Relaxed point defects in TiZrN4Zn2 (Pc)

Each is one defect in a periodic cell, named by the atoms that it adds and removes. Nearby atoms may have rearranged, and its site needn't be the most stable one. Unless it was free, the lattice is the bulk crystal's, which may come from another functional.

One interstitial N atom (N33Ti8Zn16Zr8, charge +4, atomic moments summing to 0.8 μB), loosely relaxed in r2SCAN:
65
Lattice="-5.223 6.3957 -5.477 -5.223 -6.3957 -5.477 -5.2592 6.3957 5.486" pbc="T T T"
N -9.509 -0.588 -9.145
N -9.463 2.306 -8.921
Ti -10.571 0.971 -8.004
N -11.738 2.368 -7.212
N -9.474 0.756 -6.384
Zn -7.521 0.766 -6.376
Zn -7.568 3.854 -6.379
Zn -7.497 -2.345 -6.302
Zn -12.792 4.103 -6.252
N -9.431 4.13 -6.244
Ti -5.578 5.432 -5.52
Zr -10.387 2.48 -5.397
Ti -10.308 5.695 -5.441
Zr -5.27 -3.967 -5.316
N -14.07 6.201 -4.646
N -6.509 -2.412 -4.483
N -6.453 0.787 -4.484
N -11.731 3.973 -4.478
N -6.548 4.05 -4.532
N -11.596 7.217 -4.456
N -6.512 7.163 -4.482
N -4.216 -0.682 -3.66
N -9.479 -0.666 -3.64
Zn -7.533 -0.73 -3.614
Zn -7.535 2.305 -3.61
Zn -12.445 5.601 -3.56
N -9.457 5.685 -3.623
N -9.452 2.263 -3.498
N -4.203 2.357 -3.52
Zn -7.544 5.687 -3.534
Ti -10.612 0.793 -2.94
Ti -5.081 0.797 -2.768
Zr -5.17 -2.284 -2.668
Ti -10.329 7.195 -2.73
Zr -10.323 4.001 -2.619
Zr -5.283 3.969 -2.621
N -6.522 2.456 -1.785
N -11.746 8.763 -1.754
N -6.488 -0.781 -1.748
N -11.671 2.325 -1.741
N -11.712 5.592 -1.704
N -6.463 5.651 -1.715
Zn -7.375 0.832 -1.002
N -4.237 0.744 -0.919
Zn -2.323 0.85 -0.863
N -9.454 7.102 -0.893
N -4.194 4.109 -0.812
Zn -7.54 7.158 -0.798
N -9.444 4.063 -0.718
Zn -7.526 4.075 -0.743
N -9.524 10.543 -0.735
N -9.133 0.573 -0.144
Ti -10.382 5.645 0
Ti -5.087 5.626 -0.016
Zr -10.399 8.732 0.025
Zr -5.168 2.385 0.093
N -6.509 4.014 1.011
N -6.531 7.19 1.035
Zn -7.552 2.39 1.949
Zn -2.304 2.403 1.931
Zn -7.565 5.548 1.854
N -4.195 2.346 1.981
Zn -7.554 8.865 1.972
Zr -5.153 4.06 2.78
N -6.527 5.647 3.757

One interstitial N atom (N33Ti8Zn16Zr8, charge -2, atomic moments summing to 0.8 μB), loosely relaxed in r2SCAN:
65
Lattice="-5.223 6.3957 -5.477 -5.223 -6.3957 -5.477 -5.2592 6.3957 5.486" pbc="T T T"
N -9.457 -0.711 -9.126
N -9.557 2.314 -8.797
Ti -10.436 0.766 -8.162
N -11.824 2.37 -7.178
N -9.459 0.73 -6.381
Zn -7.518 0.721 -6.385
Zn -7.526 4.032 -6.308
Zn -7.492 -2.465 -6.221
Zn -12.76 4.019 -6.243
N -9.443 4.068 -6.242
Zr -10.417 2.365 -5.438
Zr -5.199 2.354 -5.446
Ti -10.295 5.663 -5.388
N -6.486 0.776 -4.569
N -6.49 -2.414 -4.471
N -11.753 3.987 -4.47
N -6.504 3.987 -4.511
N -6.439 7.184 -4.472
N -11.55 6.943 -4.379
N -4.221 -0.733 -3.651
N -9.399 -0.689 -3.623
Zn -7.469 -0.736 -3.629
N -4.116 2.332 -3.573
Zn -7.513 2.353 -3.626
Zn -12.789 5.557 -3.578
Zn -7.458 5.587 -3.604
N -9.375 5.65 -3.616
N -9.43 2.316 -3.497
Zn -12.891 8.652 -3.358
Ti -10.296 7.185 -2.776
Zr -5.266 -2.299 -2.658
Ti -10.415 0.845 -2.729
Zr -5.146 3.998 -2.665
Ti -5.023 0.881 -2.63
Zr -10.495 4.047 -2.647
N -6.312 2.257 -2.003
N -11.766 8.779 -1.778
N -6.528 -0.791 -1.72
N -11.676 2.361 -1.708
N -11.777 5.563 -1.73
N -6.507 5.581 -1.742
N -9.533 0.597 -0.952
Zn -7.596 0.713 -1.013
N -4.208 0.763 -0.857
N -9.47 7.114 -0.891
Zn -2.241 0.821 -0.8
N -4.21 4.023 -0.76
N -9.503 4.194 -0.808
Zn -7.522 7.168 -0.807
N -9.464 10.471 -0.773
Zn -7.598 4.251 -0.679
Ti -10.428 12 0.044
Zr -10.094 2.357 0.106
Zr -5.582 2.378 0.088
Ti -5.038 5.559 0.066
Ti -10.415 5.674 0.064
N -7.797 2.372 0.164
N -6.367 4.303 0.975
N -6.485 7.217 1.055
N -4.256 2.328 1.915
Zn -2.294 2.359 1.89
Zn -7.545 5.69 1.944
Zn -7.479 8.78 1.943
Zr -5.175 4.083 2.795
N -6.548 5.582 3.766

One interstitial N atom (N33Ti8Zn16Zr8, charge -4, atomic moments summing to 0.8 μB), loosely relaxed in r2SCAN:
65
Lattice="-5.223 6.3957 -5.477 -5.223 -6.3957 -5.477 -5.2592 6.3957 5.486" pbc="T T T"
N -9.454 -0.698 -9.134
N -9.547 2.323 -8.791
Ti -10.439 0.757 -8.172
N -11.832 2.375 -7.159
N -9.467 0.735 -6.374
Zn -7.529 0.727 -6.402
N -9.441 4.049 -6.252
Zn -7.536 4.026 -6.33
Zn -7.495 -2.477 -6.204
Zn -12.753 4.03 -6.237
Zr -10.406 2.374 -5.444
Ti -10.283 5.705 -5.317
N -6.503 0.789 -4.585
N -6.491 -2.416 -4.459
N -11.756 3.996 -4.462
N -6.504 3.994 -4.534
N -6.436 7.195 -4.461
N -11.519 6.911 -4.304
N -9.391 -0.687 -3.616
Zn -7.464 -0.728 -3.628
N -4.226 -0.736 -3.647
N -4.103 2.346 -3.585
Zn -7.515 2.363 -3.646
Zn -12.794 5.554 -3.562
N -9.33 5.614 -3.585
Zn -7.433 5.579 -3.597
N -9.428 2.321 -3.491
Zn -12.876 8.616 -3.421
Ti -10.278 7.202 -2.793
Ti -10.419 0.842 -2.725
Zr -5.139 4.004 -2.668
Zr -5.255 -2.282 -2.648
Ti -5.019 0.9 -2.624
Zr -10.493 4.056 -2.635
N -6.299 2.284 -2.051
N -11.778 8.786 -1.793
N -6.545 -0.776 -1.722
N -11.677 2.362 -1.703
N -11.808 5.547 -1.708
N -6.503 5.572 -1.734
N -9.575 0.575 -0.979
Zn -7.631 0.697 -1.015
N -4.204 0.78 -0.869
N -9.456 7.109 -0.864
Zn -2.24 0.832 -0.782
N -4.215 4.016 -0.763
N -9.526 4.215 -0.807
Zn -7.514 7.155 -0.795
N -9.458 10.473 -0.774
Zn -7.609 4.209 -0.675
Zr -10.452 8.748 0.024
Ti -10.445 11.975 0.023
N -7.799 2.331 0.094
Zr -10.033 2.355 0.104
Zr -5.627 2.353 0.08
Ti -5.058 5.548 0.086
Ti -10.425 5.681 0.059
N -6.353 4.328 1.001
N -6.498 7.217 1.055
N -4.227 2.348 1.912
Zn -2.274 2.366 1.9
Zn -7.559 5.697 1.95
Zn -7.469 8.788 1.942
Zr -5.194 4.065 2.764
N -6.572 5.586 3.769

One interstitial Zn atom (N32Ti8Zn17Zr8, charge +2), loosely relaxed in r2SCAN:
65
Lattice="-5.223 6.3957 -5.477 -5.223 -6.3957 -5.477 -5.2592 6.3957 5.486" pbc="T T T"
N -9.445 -0.706 -9.06
Ti -10.482 0.712 -8.022
N -11.75 2.364 -7.203
N -9.478 0.711 -6.359
Zn -7.564 -2.36 -6.253
Zn -7.528 0.786 -6.343
Zn -7.56 4.022 -6.256
Zn -12.773 4.062 -6.265
N -9.478 4.084 -6.243
Ti -5.333 5.539 -5.502
Ti -10.415 5.597 -5.461
Zr -5.381 -4.018 -5.411
Zr -10.455 2.363 -5.38
N -6.567 -2.416 -4.467
N -6.481 0.798 -4.463
N -11.758 3.987 -4.479
N -6.526 4.054 -4.489
Zn -13.727 7.179 -4.526
N -6.552 7.176 -4.496
N -11.759 7.177 -4.392
Zn -7.517 -0.794 -3.685
N -4.193 -4.09 -3.553
N -9.461 -0.693 -3.613
N -4.226 -0.735 -3.636
Zn -7.511 2.412 -3.616
N -9.507 5.691 -3.639
Zn -7.57 5.664 -3.599
N -9.436 2.288 -3.48
N -4.215 2.316 -3.509
Zn -12.786 5.272 -3.361
Ti -5.095 0.727 -2.759
Ti -10.454 7.164 -2.763
Zr -5.217 -2.404 -2.693
Ti -10.402 0.798 -2.695
Zr -10.367 4.018 -2.658
Zr -5.204 4.01 -2.676
N -6.499 -0.803 -1.758
N -11.786 2.386 -1.755
N -6.576 2.46 -1.754
N -11.737 5.593 -1.67
N -6.499 5.666 -1.744
N -11.777 8.819 -1.697
Zn -7.594 0.791 -1.374
N -4.295 0.709 -0.895
Zn -2.365 0.777 -0.86
N -9.491 7.101 -0.896
N -9.477 0.732 -0.84
Zn -7.554 4.075 -0.798
Zn -7.563 7.182 -0.807
N -9.476 4.068 -0.747
N -4.263 4.071 -0.744
N -9.479 10.514 -0.738
Ti -10.377 5.618 -0.018
Zr -5.292 2.33 0.06
Ti -5.159 5.569 0.099
Zr -10.432 8.729 0.057
N -6.525 4.087 1.004
N -6.497 7.184 1.054
Zn -7.545 5.674 1.923
Zn -7.553 8.737 1.948
N -4.269 2.297 1.967
Zn -2.349 2.329 1.974
Zn -7.576 2.759 2.125
Zr -5.141 4.022 2.811
N -6.52 5.605 3.791

One interstitial Zr atom (N32Ti8Zn16Zr9, charge +4), loosely relaxed in r2SCAN:
65
Lattice="-5.223 6.3957 -5.477 -5.223 -6.3957 -5.477 -5.2592 6.3957 5.486" pbc="T T T"
N -9.384 -0.712 -9.161
Ti -10.309 0.842 -8.215
N -11.707 2.37 -7.281
N -9.362 0.749 -6.442
Zn -7.448 -2.358 -6.324
Zn -7.434 0.753 -6.338
Zn -12.754 4.067 -6.268
N -9.363 4.065 -6.299
Zn -7.498 3.553 -6.125
Zr -10.356 2.395 -5.438
Ti -10.514 5.674 -5.28
N -6.476 -2.381 -4.542
N -6.429 0.802 -4.474
N -11.685 4.04 -4.494
N -6.429 4.037 -4.53
N -11.694 7.126 -4.509
N -6.411 7.179 -4.506
N -9.438 -0.703 -3.689
Zn -7.479 5.628 -3.657
Zn -7.52 -0.763 -3.612
Zn -7.493 2.368 -3.584
N -9.424 5.683 -3.65
N -4.148 -4.068 -3.515
N -4.266 -0.721 -3.535
N -9.406 2.317 -3.537
N -4.145 2.264 -3.5
Zn -12.718 5.611 -3.532
Ti -5.28 0.855 -2.768
Zr -5.337 -2.382 -2.693
Ti -10.346 0.777 -2.727
Zr -10.33 4.016 -2.667
Zr -5.132 4.036 -2.696
Ti -10.283 7.19 -2.641
N -6.513 -0.797 -1.754
N -6.474 2.339 -1.804
N -11.674 2.419 -1.779
N -11.655 8.713 -1.771
N -11.653 5.608 -1.705
N -6.41 5.576 -1.744
Zn -3.245 -0.786 -1.611
Zn -7.464 7.189 -1.072
Zn -7.46 3.933 -0.996
N -9.49 0.679 -0.947
Zn -7.549 0.729 -0.91
N -4.181 0.724 -0.853
N -9.393 7.057 -0.873
N -4.136 4.05 -0.816
N -9.449 10.501 -0.789
Zn -2.295 1.235 -0.656
N -9.362 4.139 -0.721
Ti -4.928 5.638 -0.09
Ti -10.483 5.564 -0.002
Zr -5.15 2.341 0.058
Zr -10.294 2.356 0.057
Zr -10.275 8.75 0.062
Ti -10.347 12.006 0.142
N -6.483 3.92 0.899
N -6.439 7.232 0.866
Zr -7.539 5.605 1.408
Zn -7.484 2.283 1.939
Zn -2.275 2.386 1.884
Zn -7.478 8.826 1.927
N -4.188 2.306 1.96
Zr -5.137 4.03 2.782
N -6.625 5.628 3.325

One interstitial Ti atom (N32Ti9Zn16Zr8, charge +4), loosely relaxed in r2SCAN:
65
Lattice="-5.223 6.3957 -5.477 -5.223 -6.3957 -5.477 -5.2592 6.3957 5.486" pbc="T T T"
N -9.396 -0.718 -9.162
Ti -10.327 0.822 -8.197
N -11.696 2.356 -7.279
N -9.382 0.74 -6.423
Zn -7.447 -2.325 -6.302
Zn -7.439 0.729 -6.332
Zn -12.744 4.057 -6.302
N -9.373 4.062 -6.284
Zn -7.519 3.533 -6.124
Zr -10.382 2.385 -5.454
Ti -10.526 5.646 -5.303
N -6.448 -2.381 -4.535
N -6.405 0.797 -4.466
N -11.706 4.029 -4.512
N -6.436 4.027 -4.542
N -11.709 7.143 -4.525
N -6.426 7.172 -4.523
N -9.422 -0.706 -3.681
Zn -7.494 5.624 -3.663
N -9.443 5.681 -3.665
Zn -7.498 -0.765 -3.635
N -4.102 -0.734 -3.585
N -9.421 2.303 -3.552
Zn -7.502 2.363 -3.568
Zn -12.73 5.62 -3.551
N -4.161 -4.086 -3.524
N -4.159 2.275 -3.514
Ti -5.26 0.859 -2.789
Zr -5.294 -2.38 -2.722
Ti -10.324 0.773 -2.717
Zr -10.36 4.007 -2.677
Zr -5.147 4.038 -2.689
Ti -10.311 7.175 -2.663
N -6.483 -0.798 -1.778
N -11.689 2.415 -1.787
N -6.479 2.354 -1.8
N -6.414 5.59 -1.784
N -11.672 8.724 -1.784
N -11.651 5.614 -1.717
Zn -3.247 -0.788 -1.613
Zn -7.468 7.145 -0.996
N -9.482 0.668 -0.945
Zn -7.541 0.723 -0.929
N -4.195 0.73 -0.863
Zn -7.463 4.015 -0.933
N -9.4 7.078 -0.912
N -9.376 4.102 -0.773
N -4.149 4.054 -0.801
N -9.438 10.5 -0.791
Zn -2.316 1.25 -0.655
Ti -4.969 5.62 -0.054
Zr -10.302 2.344 0.045
Zr -5.179 2.337 0.035
Ti -10.363 5.573 -0.028
Zr -10.289 8.753 0.047
Ti -10.357 11.996 0.136
N -6.517 4.05 0.932
N -6.498 7.148 0.909
Ti -7.426 5.622 1.594
Zn -7.503 2.305 1.946
N -4.2 2.309 1.939
Zn -2.278 2.364 1.904
Zn -7.498 8.796 1.937
Zr -5.107 4.022 2.791
N -6.617 5.633 3.351

One interstitial Ti atom (N32Ti9Zn16Zr8, charge +3, atomic moments summing to 0.8 μB), loosely relaxed in r2SCAN:
65
Lattice="-5.223 6.3957 -5.477 -5.223 -6.3957 -5.477 -5.2592 6.3957 5.486" pbc="T T T"
N -9.399 -0.718 -9.168
Ti -10.324 0.824 -8.179
N -11.698 2.357 -7.278
N -9.385 0.738 -6.426
Zn -7.445 -2.305 -6.313
Zn -7.441 0.716 -6.342
Zn -12.747 4.057 -6.308
N -9.374 4.062 -6.292
Zn -7.525 3.521 -6.115
Zr -10.389 2.386 -5.442
Ti -5.109 5.604 -5.339
Ti -10.517 5.655 -5.3
N -6.456 -2.388 -4.537
N -6.413 0.801 -4.484
N -11.711 4.031 -4.522
N -6.44 4.034 -4.538
N -11.717 7.142 -4.533
N -6.431 7.167 -4.526
Zn -7.494 -0.763 -3.651
N -9.42 -0.708 -3.674
Zn -7.491 5.625 -3.655
N -9.437 5.683 -3.663
N -4.067 -0.747 -3.568
N -9.416 2.309 -3.554
Zn -7.497 2.358 -3.567
Zn -12.734 5.619 -3.571
N -4.161 -4.086 -3.519
N -4.158 2.277 -3.511
Ti -5.25 0.839 -2.77
Zr -5.295 -2.389 -2.727
Ti -10.319 0.776 -2.716
Zr -10.366 4.02 -2.662
Zr -5.141 4.03 -2.681
Ti -10.323 7.162 -2.645
N -6.478 -0.792 -1.782
N -11.692 2.414 -1.794
N -6.48 2.361 -1.799
N -11.658 5.62 -1.752
N -6.416 5.593 -1.777
N -11.678 8.728 -1.786
Zn -3.233 -0.789 -1.613
Zn -7.474 7.151 -0.995
N -9.482 0.672 -0.947
Zn -7.541 0.735 -0.93
N -4.192 0.73 -0.865
Zn -7.47 4.007 -0.935
N -9.399 7.093 -0.905
N -9.379 4.075 -0.778
N -4.146 4.052 -0.807
N -9.443 10.501 -0.79
Zn -2.322 1.266 -0.655
Zr -10.309 2.352 0.048
Ti -10.34 5.58 0.022
Ti -5.002 5.619 -0.042
Zr -5.18 2.343 0.051
Zr -10.296 8.748 0.056
N -6.514 4.019 0.924
N -6.491 7.17 0.899
Ti -7.402 5.62 1.582
Zn -7.501 2.311 1.934
N -4.198 2.305 1.94
Zn -2.278 2.362 1.904
Zn -7.497 8.793 1.918
Zr -5.109 4.013 2.789
N -6.605 5.635 3.342

N in place of one Zn atom (N33Ti8Zn15Zr8, charge +1), loosely relaxed in r2SCAN:
64
Lattice="-5.223 6.3957 -5.477 -5.223 -6.3957 -5.477 -5.2592 6.3957 5.486" pbc="T T T"
N -9.468 -0.688 -9.073
N -9.127 2.297 -8.955
Ti -10.61 0.571 -8.033
N -11.7 2.345 -7.246
N -9.454 0.724 -6.429
Zn -7.509 0.787 -6.364
Zn -7.513 -2.305 -6.278
Zn -7.506 3.989 -6.277
N -9.43 4.061 -6.29
Zn -12.761 4.039 -6.189
Zr -5.368 -4.031 -5.547
Zr -10.366 2.356 -5.436
Ti -10.291 5.663 -5.369
N -6.524 -2.438 -4.46
N -6.449 0.782 -4.471
N -11.728 4.005 -4.453
N -6.496 3.971 -4.478
N -11.614 7.056 -4.51
N -6.469 7.196 -4.45
Zn -7.521 -0.739 -3.664
Zn -7.512 5.584 -3.693
N -9.439 -0.715 -3.613
N -4.221 -0.732 -3.605
Zn -12.774 5.636 -3.576
N -9.426 5.683 -3.636
N -9.435 2.308 -3.491
N -4.158 2.3 -3.507
Zn -7.503 2.354 -3.538
Ti -10.357 0.773 -2.754
Ti -5.088 0.79 -2.725
Zr -5.146 3.981 -2.698
Zr -10.395 4.093 -2.687
Ti -10.504 7.267 -2.725
Zr -5.372 -2.229 -2.592
N -6.532 -0.784 -1.761
N -6.497 5.631 -1.773
N -11.782 2.373 -1.722
N -6.533 2.397 -1.737
N -11.719 5.602 -1.698
N -11.676 8.735 -1.727
N -9.472 0.743 -0.864
N -4.238 0.736 -0.898
Zn -2.315 0.703 -0.879
N -9.447 7.083 -0.876
Zn -7.528 0.769 -0.841
Zn -7.532 4.033 -0.783
N -4.194 4.056 -0.774
Zn -7.531 7.191 -0.774
N -9.447 10.497 -0.768
N -9.456 4.047 -0.735
Ti -10.341 5.639 0.014
Ti -10.341 12.035 0.02
Zr -5.272 2.367 0.072
Ti -5.076 5.537 0.111
Zr -10.404 8.744 0.062
N -6.395 4.191 0.903
N -6.47 7.21 1.051
N -8.038 2.392 1.844
Zn -2.342 2.343 1.947
Zn -7.534 5.646 1.886
Zn -7.491 8.787 1.938
N -4.262 2.306 1.979
Zr -5.301 4.002 2.822
N -6.513 5.588 3.779

N in place of one Zn atom (N33Ti8Zn15Zr8, charge +3), loosely relaxed in r2SCAN:
64
Lattice="-5.223 6.3957 -5.477 -5.223 -6.3957 -5.477 -5.2592 6.3957 5.486" pbc="T T T"
N -9.508 -0.725 -9.095
Ti -10.57 0.59 -8.085
N -11.679 2.391 -7.285
N -9.48 0.717 -6.429
Zn -7.496 3.958 -6.381
Zn -7.464 -2.384 -6.261
Zn -7.558 0.655 -6.294
Zn -12.759 4.042 -6.308
N -9.404 4.058 -6.246
Ti -10.332 5.447 -5.503
Zr -10.425 2.286 -5.443
Zr -5.117 2.325 -5.275
N -6.419 -2.396 -4.462
N -6.506 0.8 -4.537
N -6.51 3.958 -4.549
N -11.735 4.117 -4.522
N -6.457 7.229 -4.471
N -12.184 7.564 -4.145
Zn -7.563 5.621 -3.733
N -9.518 5.748 -3.671
N -9.41 -0.706 -3.624
Zn -7.463 -0.746 -3.572
N -4.22 -0.686 -3.616
N -3.63 -3.995 -3.53
N -9.443 2.319 -3.509
Zn -7.518 2.333 -3.539
N -4.179 2.318 -3.491
Zn -12.831 5.573 -3.529
N -9.495 8.719 -3.474
N -12.89 8.399 -3.299
Zr -5.118 -2.388 -2.716
Ti -10.369 0.847 -2.707
Zr -5.209 4.001 -2.66
Zr -10.402 4.071 -2.679
Ti -10.365 7.181 -2.665
Ti -5.13 0.726 -2.563
N -12.163 8.706 -2.162
N -6.526 5.651 -1.829
N -6.423 -0.751 -1.696
N -11.697 2.368 -1.733
N -6.529 2.388 -1.708
N -11.729 5.603 -1.739
N -9.479 0.678 -0.908
Zn -2.297 0.743 -0.859
N -9.499 7.136 -0.912
N -4.256 0.73 -0.836
Zn -7.566 0.86 -0.781
Zn -7.525 4.04 -0.752
N -9.441 4.098 -0.765
N -4.17 4.055 -0.771
Zn -7.557 7.197 -0.848
N -9.472 10.441 -0.776
Zr -10.415 2.303 0.012
Ti -10.389 11.951 0.021
Zr -5.205 2.455 0.089
Ti -10.374 5.59 0.054
Ti -5.088 5.573 0.11
N -6.371 4.215 0.898
N -6.503 7.232 1.009
Zn -2.329 2.369 1.918
Zn -7.528 5.652 1.876
Zn -7.51 8.79 1.946
Zr -5.207 4.11 2.78
N -6.529 5.578 3.764

N in place of one Zn atom (N33Ti8Zn15Zr8, charge -1), loosely relaxed in r2SCAN:
64
Lattice="-5.223 6.3957 -5.477 -5.223 -6.3957 -5.477 -5.2592 6.3957 5.486" pbc="T T T"
N -9.451 -0.776 -9.13
N -9.248 2.146 -8.954
Ti -10.476 0.673 -8.109
N -11.763 2.373 -7.193
N -9.43 0.763 -6.438
Zn -7.489 0.803 -6.378
Zn -7.487 -2.334 -6.256
Zn -12.722 4.045 -6.254
Zn -7.5 3.96 -6.292
N -9.424 4.046 -6.217
Zr -5.311 -4.075 -5.508
Zr -10.428 2.346 -5.417
Ti -10.317 5.658 -5.449
N -6.497 -2.429 -4.454
N -6.465 0.777 -4.454
N -6.495 3.993 -4.487
N -11.626 7.094 -4.498
N -6.479 7.191 -4.462
N -11.764 3.993 -4.436
N -4.21 -0.679 -3.657
Zn -7.474 -0.805 -3.584
N -9.411 -0.726 -3.62
Zn -7.505 2.348 -3.558
Zn -7.511 5.615 -3.65
Zn -12.767 5.656 -3.591
N -9.437 5.679 -3.627
N -9.437 2.305 -3.491
N -4.183 2.295 -3.474
N -3.205 -3.367 -3.322
Ti -10.333 0.744 -2.752
Ti -10.502 7.238 -2.774
Zr -5.128 -2.394 -2.665
Ti -5.139 0.721 -2.735
Zr -5.183 3.993 -2.695
Zr -10.401 4.083 -2.701
N -6.473 5.646 -1.778
N -6.452 -0.795 -1.737
N -11.763 2.367 -1.702
N -6.562 2.404 -1.73
N -11.732 5.596 -1.711
N -11.648 8.743 -1.689
N -9.474 0.698 -0.88
N -4.224 0.736 -0.888
Zn -2.296 0.709 -0.876
N -9.446 7.076 -0.879
Zn -7.53 0.763 -0.829
Zn -7.534 4.048 -0.802
N -4.171 4.055 -0.787
Zn -7.516 7.156 -0.822
N -9.434 10.468 -0.798
N -9.455 4.046 -0.735
Ti -10.353 5.63 0.008
Ti -10.339 11.959 0.035
Zr -5.293 2.367 0.066
Ti -5.063 5.525 0.071
Zr -10.363 8.718 0.068
N -6.364 4.206 0.86
N -6.477 7.209 1.059
Zn -7.526 5.638 1.848
N -4.258 2.305 1.963
Zn -2.323 2.37 1.971
Zn -7.519 8.777 1.962
Zr -5.333 3.987 2.799
N -6.534 5.576 3.737

N in place of one Zn atom (N33Ti8Zn15Zr8, charge -3), loosely relaxed in r2SCAN:
64
Lattice="-5.223 6.3957 -5.477 -5.223 -6.3957 -5.477 -5.2592 6.3957 5.486" pbc="T T T"
N -9.443 -0.792 -9.138
N -9.349 2.063 -8.83
Ti -10.44 0.787 -8.165
N -11.763 2.345 -7.194
Zn -7.523 0.813 -6.404
Zn -7.454 -2.432 -6.253
N -9.456 0.711 -6.315
Zn -7.494 3.953 -6.304
Zn -12.709 4.052 -6.295
N -9.414 4.036 -6.241
Zr -10.427 2.324 -5.418
Ti -10.283 5.662 -5.407
N -6.471 0.79 -4.466
N -11.783 3.994 -4.474
N -6.511 3.968 -4.486
N -11.62 7.077 -4.502
N -6.493 7.146 -4.48
N -6.491 -2.475 -4.445
N -4.2 -0.621 -3.655
Zn -7.45 -0.807 -3.605
N -9.393 -0.722 -3.577
Zn -12.768 5.649 -3.609
Zn -7.522 5.594 -3.612
N -9.451 5.668 -3.637
N -9.433 2.301 -3.485
Zn -7.5 2.338 -3.519
N -4.199 2.323 -3.463
N -9.459 8.694 -3.5
Ti -10.516 7.287 -2.752
Zr -5.079 -2.421 -2.705
Ti -5.126 0.715 -2.715
Ti -10.374 0.814 -2.694
Zr -10.458 4.05 -2.684
Zr -5.217 4.062 -2.651
N -6.44 -0.787 -1.77
N -6.506 5.59 -1.757
N -11.709 2.348 -1.726
N -6.573 2.406 -1.69
N -11.758 5.594 -1.694
N -11.662 8.737 -1.724
N -9.447 0.689 -0.873
N -4.207 0.735 -0.876
N -9.454 4.184 -0.864
N -9.447 7.121 -0.883
Zn -7.501 0.742 -0.832
Zn -2.255 0.758 -0.845
N -4.151 4.034 -0.774
Zn -7.502 7.092 -0.819
N -9.429 10.474 -0.776
Zn -7.541 4.05 -0.724
Ti -10.349 5.662 -0.041
Zr -5.303 2.379 0.087
Ti -5.002 5.542 0.133
Zr -10.376 8.754 0.109
Ti -10.347 11.986 0.061
Zr -10.327 2.361 0.153
N -6.326 4.184 0.91
N -6.483 7.191 1.073
N -8.824 3.104 1.5
Zn -2.303 2.321 1.943
Zn -7.528 5.589 1.866
Zn -7.534 8.767 1.96
Zr -5.312 4.006 2.812
N -6.531 5.568 3.759

N in place of one Zn atom (N33Ti8Zn15Zr8, charge -5), loosely relaxed in r2SCAN:
64
Lattice="-5.223 6.3957 -5.477 -5.223 -6.3957 -5.477 -5.2592 6.3957 5.486" pbc="T T T"
N -9.449 -0.686 -9.048
Ti -10.372 0.782 -8.092
N -11.725 2.382 -7.18
N -9.425 0.752 -6.403
Zn -7.508 0.764 -6.332
Zn -7.49 4.147 -6.315
Zn -7.497 -2.298 -6.229
Zn -12.702 3.988 -6.244
N -9.407 4.139 -6.245
Zr -5.219 2.434 -5.454
Ti -10.38 5.643 -5.457
Zr -5.229 -4.052 -5.396
Zr -10.311 2.326 -5.406
N -6.512 0.805 -4.498
N -6.515 4.013 -4.496
N -11.71 7.112 -4.469
N -6.524 -2.365 -4.433
N -11.751 4.029 -4.446
N -6.521 7.244 -4.443
Zn -7.528 -0.753 -3.579
N -9.447 -0.671 -3.567
N -4.343 -0.663 -3.636
Zn -7.507 2.381 -3.597
Zn -12.771 5.587 -3.56
N -9.449 5.682 -3.611
Zn -7.495 5.66 -3.633
N -4.225 -4.057 -3.491
N -9.413 2.379 -3.477
N -4.212 2.352 -3.537
Zn -12.809 8.547 -3.517
N -9.424 8.707 -3.48
Ti -10.467 0.729 -2.753
Zr -5.153 -2.316 -2.683
Ti -5.147 0.798 -2.723
Zr -10.468 4.025 -2.659
Ti -10.367 7.175 -2.725
Zr -5.162 4.058 -2.633
N -6.512 2.346 -1.803
N -11.812 8.8 -1.763
N -6.49 -0.784 -1.701
N -11.794 2.45 -1.699
N -11.735 5.638 -1.72
N -6.552 5.603 -1.725
Zn -7.597 3.933 -1.03
N -4.201 0.707 -0.912
Zn -7.497 0.783 -0.869
Zn -2.283 0.801 -0.876
N -9.454 7.149 -0.861
N -9.415 0.776 -0.822
N -4.174 4.043 -0.794
N -9.39 10.483 -0.766
N -9.472 4.088 -0.734
Zn -7.514 7.151 -0.702
Ti -10.283 12.016 -0.039
Zr -5.145 2.393 0.086
Ti -10.333 5.667 0.077
Ti -5.418 5.502 0.223
N -6.597 3.702 0.818
N -6.409 7.377 1.048
N -6.908 4.914 1.415
Zn -2.293 2.389 2.004
Zn -7.551 8.735 1.972
Zr -5.386 4.089 2.726
N -6.382 5.708 3.976
